Relaxed structures from a DFT study of PCl3 adsorbed on bare Mo(110)

They can include metastable forms and reference structures, such as a clean host or a free molecule. Learned potentials proposed many of the starting structures, and made any amorphous part.

A slab (Cl3Mo64P), relaxed in r2SCAN+rVV10 with the first 32 atoms held:
68
Lattice="10.8912 0 0 -3.6304 10.2683 0 0 0 28" pbc="T T F"
Mo 0.908 1.284 5
Mo 3.63 1.284 5
Mo 6.353 1.284 5
Mo 9.076 1.284 5
Mo 0 3.851 5
Mo 2.723 3.851 5
Mo 5.446 3.851 5
Mo 8.168 3.851 5
Mo -0.908 6.418 5
Mo 1.815 6.418 5
Mo 4.538 6.418 5
Mo 7.261 6.418 5
Mo -1.815 8.985 5
Mo 0.908 8.985 5
Mo 3.63 8.985 5
Mo 6.353 8.985 5
Mo 0 0 7.223
Mo 2.723 0 7.223
Mo 5.446 0 7.223
Mo 8.168 0 7.223
Mo -0.908 2.567 7.223
Mo 1.815 2.567 7.223
Mo 4.538 2.567 7.223
Mo 7.261 2.567 7.223
Mo -1.815 5.134 7.223
Mo 0.908 5.134 7.223
Mo 3.63 5.134 7.223
Mo 6.353 5.134 7.223
Mo -2.723 7.701 7.223
Mo 0 7.701 7.223
Mo 2.723 7.701 7.223
Mo 5.446 7.701 7.223
Mo 0.892 1.274 9.415
Mo 6.366 1.275 9.436
Mo 8.178 3.878 9.428
Mo -0.889 6.404 9.419
Mo 4.542 6.435 9.415
Mo 0.885 8.966 9.428
Mo 6.335 8.998 9.442
Mo 3.634 1.279 9.489
Mo 9.063 1.3 9.463
Mo 0.014 3.848 9.46
Mo 2.742 3.837 9.47
Mo 5.451 3.849 9.489
Mo 1.823 6.405 9.46
Mo 7.265 6.423 9.466
Mo -1.819 8.978 9.466
Mo 3.611 8.992 9.463
Mo 8.132 7.727 11.546
Mo 2.631 0.03 11.607
Mo 10.864 0.011 11.575
Mo -0.825 2.528 11.572
Mo 1.827 2.552 11.633
Mo -1.779 5.113 11.591
Mo 3.648 5.127 11.633
Mo 0.824 5.193 11.605
Mo 6.295 5.211 11.607
Mo 2.786 7.635 11.572
Mo 0.032 7.674 11.591
Mo 5.426 7.723 11.575
Mo 8.122 0.032 11.678
Mo 4.634 2.5 11.674
Mo 7.32 2.645 11.656
Mo 1.761 10.186 11.656
P 6.515 1.169 13.355
Cl 3.203 3.511 13.53
Cl 7.645 4.453 13.54
Cl 0.165 9.277 13.54

A slab (Cl3Mo64P), relaxed in r2SCAN+rVV10 with the first 32 atoms held:
68
Lattice="10.8912 0 0 -3.6304 10.2683 0 0 0 28" pbc="T T F"
Mo 0.908 1.284 5
Mo 3.63 1.284 5
Mo 6.353 1.284 5
Mo 9.076 1.284 5
Mo 0 3.851 5
Mo 2.723 3.851 5
Mo 5.446 3.851 5
Mo 8.168 3.851 5
Mo -0.908 6.418 5
Mo 1.815 6.418 5
Mo 4.538 6.418 5
Mo 7.261 6.418 5
Mo -1.815 8.985 5
Mo 0.908 8.985 5
Mo 3.63 8.985 5
Mo 6.353 8.985 5
Mo 0 0 7.223
Mo 2.723 0 7.223
Mo 5.446 0 7.223
Mo 8.168 0 7.223
Mo -0.908 2.567 7.223
Mo 1.815 2.567 7.223
Mo 4.538 2.567 7.223
Mo 7.261 2.567 7.223
Mo -1.815 5.134 7.223
Mo 0.908 5.134 7.223
Mo 3.63 5.134 7.223
Mo 6.353 5.134 7.223
Mo -2.723 7.701 7.223
Mo 0 7.701 7.223
Mo 2.723 7.701 7.223
Mo 5.446 7.701 7.223
Mo 3.634 1.289 9.444
Mo 6.381 1.312 9.409
Mo 9.082 1.293 9.447
Mo -0.014 3.838 9.442
Mo 8.171 3.837 9.433
Mo 5.446 3.858 9.441
Mo -0.918 6.394 9.435
Mo 7.264 6.406 9.445
Mo 0.923 8.985 9.446
Mo 0.914 1.275 9.463
Mo 2.717 3.858 9.461
Mo 1.801 6.421 9.488
Mo 4.507 6.442 9.489
Mo -1.81 8.969 9.466
Mo 3.629 8.998 9.483
Mo 6.348 8.991 9.461
Mo 8.118 0.017 11.626
Mo 5.438 0.093 11.568
Mo 1.829 2.544 11.564
Mo 7.263 2.544 11.555
Mo -0.908 2.583 11.579
Mo 4.523 2.587 11.582
Mo -1.763 5.117 11.59
Mo 0.935 5.129 11.614
Mo 3.703 5.074 11.614
Mo 6.33 5.134 11.569
Mo 5.523 7.646 11.604
Mo -0.076 7.668 11.642
Mo 8.078 7.739 11.631
Mo -3.598 10.262 11.567
Mo -0.885 10.261 11.665
Mo 2.585 7.773 11.852
P 0.831 9.143 13.345
Cl -1.615 6.705 13.544
Cl 4.393 8.639 13.546
Cl 2.397 5.819 13.566

A slab (Cl3Mo64P), relaxed in rev-vdW-DF2 with the first 32 atoms held:
68
Lattice="10.9054 0 0 -3.6351 10.2817 0 0 0 28.0364" pbc="T T F"
Mo 0.909 1.286 5.007
Mo 3.635 1.286 5.007
Mo 6.361 1.286 5.007
Mo 9.088 1.286 5.007
Mo 0 3.856 5.007
Mo 2.727 3.856 5.007
Mo 5.453 3.856 5.007
Mo 8.179 3.856 5.007
Mo -0.909 6.426 5.007
Mo 1.817 6.426 5.007
Mo 4.544 6.426 5.007
Mo 7.27 6.426 5.007
Mo -1.817 8.997 5.007
Mo 0.909 8.997 5.007
Mo 3.635 8.997 5.007
Mo 6.361 8.997 5.007
Mo 0 0 7.232
Mo 2.727 0 7.232
Mo 5.453 0 7.232
Mo 8.179 0 7.232
Mo -0.909 2.57 7.232
Mo 1.817 2.57 7.232
Mo 4.544 2.57 7.232
Mo 7.27 2.57 7.232
Mo -1.817 5.141 7.232
Mo 0.909 5.141 7.232
Mo 3.635 5.141 7.232
Mo 6.361 5.141 7.232
Mo -2.727 7.711 7.232
Mo 0 7.711 7.232
Mo 2.727 7.711 7.232
Mo 5.453 7.711 7.232
Mo 6.39 1.314 9.417
Mo 8.182 3.842 9.443
Mo -0.918 6.402 9.44
Mo 0.917 1.277 9.472
Mo 3.638 1.29 9.456
Mo 9.093 1.294 9.459
Mo -0.015 3.843 9.453
Mo 2.72 3.864 9.472
Mo 5.452 3.863 9.451
Mo 1.806 6.431 9.497
Mo 7.274 6.416 9.457
Mo 4.511 6.451 9.499
Mo -1.812 8.98 9.478
Mo 0.925 8.994 9.457
Mo 3.633 9.007 9.494
Mo 6.355 9.003 9.471
Mo 8.128 0.018 11.638
Mo 5.447 0.1 11.58
Mo 1.829 2.545 11.581
Mo -0.905 2.583 11.593
Mo 4.532 2.589 11.599
Mo 7.269 2.554 11.571
Mo -1.769 5.125 11.603
Mo 0.938 5.136 11.623
Mo 3.71 5.08 11.627
Mo 6.344 5.136 11.582
Mo -0.082 7.668 11.649
Mo 5.528 7.658 11.618
Mo 8.085 7.752 11.646
Mo -3.605 10.28 11.584
Mo -0.889 10.275 11.675
Mo 2.59 7.783 11.863
P 0.833 9.147 13.362
Cl 2.404 5.826 13.58
Cl -1.631 6.722 13.562
Cl 4.395 8.651 13.563

A slab (Cl3Mo64P), relaxed in vdW-DF2 with the first 32 atoms held:
68
Lattice="11.1831 0 0 -3.7277 10.5435 0 0 0 28.7504" pbc="T T F"
Mo 0.932 1.318 5.134
Mo 3.727 1.318 5.134
Mo 6.523 1.318 5.134
Mo 9.319 1.318 5.134
Mo 0 3.954 5.134
Mo 2.796 3.954 5.134
Mo 5.592 3.954 5.134
Mo 8.387 3.954 5.134
Mo -0.932 6.59 5.134
Mo 1.864 6.59 5.134
Mo 4.66 6.59 5.134
Mo 7.456 6.59 5.134
Mo -1.864 9.226 5.134
Mo 0.932 9.226 5.134
Mo 3.727 9.226 5.134
Mo 6.523 9.226 5.134
Mo 0 0 7.417
Mo 2.796 0 7.417
Mo 5.592 0 7.417
Mo 8.387 0 7.417
Mo -0.932 2.636 7.417
Mo 1.864 2.636 7.417
Mo 4.66 2.636 7.417
Mo 7.456 2.636 7.417
Mo -1.864 5.272 7.417
Mo 0.932 5.272 7.417
Mo 3.727 5.272 7.417
Mo 6.523 5.272 7.417
Mo -2.796 7.907 7.417
Mo 0 7.907 7.417
Mo 2.796 7.907 7.417
Mo 5.592 7.907 7.417
Mo 0.941 1.31 9.716
Mo 3.737 1.321 9.699
Mo 6.552 1.348 9.657
Mo 9.324 1.326 9.704
Mo -0.015 3.94 9.694
Mo 8.393 3.943 9.692
Mo 2.79 3.964 9.717
Mo 5.59 3.963 9.694
Mo -0.946 6.563 9.688
Mo 1.854 6.592 9.746
Mo 4.624 6.619 9.748
Mo 7.46 6.579 9.7
Mo -1.859 9.206 9.721
Mo 0.943 9.222 9.708
Mo 3.723 9.239 9.748
Mo 6.518 9.232 9.714
Mo 8.332 0.04 11.936
Mo 5.594 0.103 11.896
Mo 1.87 2.604 11.87
Mo 7.457 2.613 11.869
Mo -0.934 2.65 11.889
Mo 4.651 2.653 11.888
Mo -1.794 5.241 11.91
Mo 3.808 5.2 11.929
Mo 0.937 5.264 11.92
Mo 6.487 5.262 11.87
Mo -0.051 7.875 11.942
Mo 5.691 7.856 11.919
Mo 8.275 7.95 11.948
Mo -3.68 10.542 11.877
Mo 2.807 0 11.966
Mo 2.633 7.979 12.139
P 0.828 9.402 13.693
Cl 4.561 8.881 13.948
Cl 2.469 5.917 13.973
Cl -1.798 6.858 13.975
